Relaxed structures: Fm-3m Co2FeSi(110) on Pm-3m CoAl(110)

1 cell of Co2FeSi(110) on 2 of CoAl(110), with [1-10] along [1-10]; the film is strained by +0.8% and +0.8% in the plane and −0.9% along its normal. The learned potential PET-MAD placed the film on the substrate, for up to three pairs of terminations. DFT then relaxed up to 6 Å on each side of the interface, with the rest of the substrate held and the rest of the film rigid, and the same atoms of each slab alone.

The strained slab of Fm-3m Co2FeSi(110) alone (12 Co, 6 Fe and 6 Si atoms), relaxed in r2SCAN+rVV10:
24
Lattice="0 3.9832 0 -5.633 0 0 0 0 23.04" pbc="T T F"
Si -4.223 0.007 6.606
Fe -1.406 0.007 6.604
Co -5.585 2.005 6.7
Co -2.86 1.993 6.7
Si -1.406 1.999 8.54
Co -2.806 0.009 8.602
Co -0.006 0.005 8.602
Fe -4.223 1.999 8.594
Si -4.223 0.007 10.541
Fe -1.406 0.007 10.539
Co -2.803 1.998 10.556
Co -0.01 1.999 10.556
Co -5.631 0.007 12.499
Co -2.814 0.007 12.499
Fe -4.223 1.999 12.499
Si -1.406 1.999 12.499
Si -4.223 0.007 14.456
Fe -1.406 0.007 14.456
Co -5.631 1.999 14.456
Co -2.814 1.999 14.456
Co -5.631 0.007 16.414
Co -2.814 0.007 16.414
Fe -4.223 1.999 16.414
Si -1.406 1.999 16.414
